Relaxed crystal structures

ZrFeSi (Pnma), relaxed in PBE:
{"group": "Pnma", "cell": {"a": 6.451, "b": 4, "c": 6.927}, "sites": [["Zr", "4c", 0.0099, 0.25, 0.1971], ["Fe", "4c", 0.3458, 0.25, 0.9358], ["Si", "4c", 0.2074, 0.25, 0.6055]]}

TiNiSi (Pnma), relaxed in PBE:
{"group": "Pnma", "cell": {"a": 6.16, "b": 3.664, "c": 7.029}, "sites": [["Ti", "4c", -0.0229, 0.25, 0.1808], ["Ni", "4c", 0.3591, 0.25, 0.9399], ["Si", "4c", 0.2342, 0.25, 0.6221]]}
